Relaxed point defects in FeAl6 (Cmcm)

Each is one defect in a periodic cell, named by the atoms that it adds and removes. Nearby atoms may have rearranged, and its site needn't be the most stable one. Unless it was free, the lattice is the bulk crystal's, which may come from another functional.

One interstitial H atom (Al12Fe2H), relaxed in r2SCAN with the lattice free:
15
Lattice="3.6887 3.1941 -0.0291 -7.3775 -0.0001 -0.0001 -0.0002 -0.0787 8.8162" pbc="T T T"
Al -6.147 0.127 0.018
Al -1.439 0.127 0.018
Al -0.104 2.358 0.943
H -3.793 2.227 1.235
Fe -0.104 0.239 2.225
Al -5.164 1.292 2.363
Al -2.422 1.292 2.363
Al -0.104 2.258 3.604
Al -6.177 -0.009 4.492
Al -1.409 -0.009 4.492
Al -3.793 0.954 5.305
Al -1.44 1.879 6.648
Al 1.232 1.879 6.648
Fe -3.793 2.958 6.623
Al -3.793 0.924 7.92
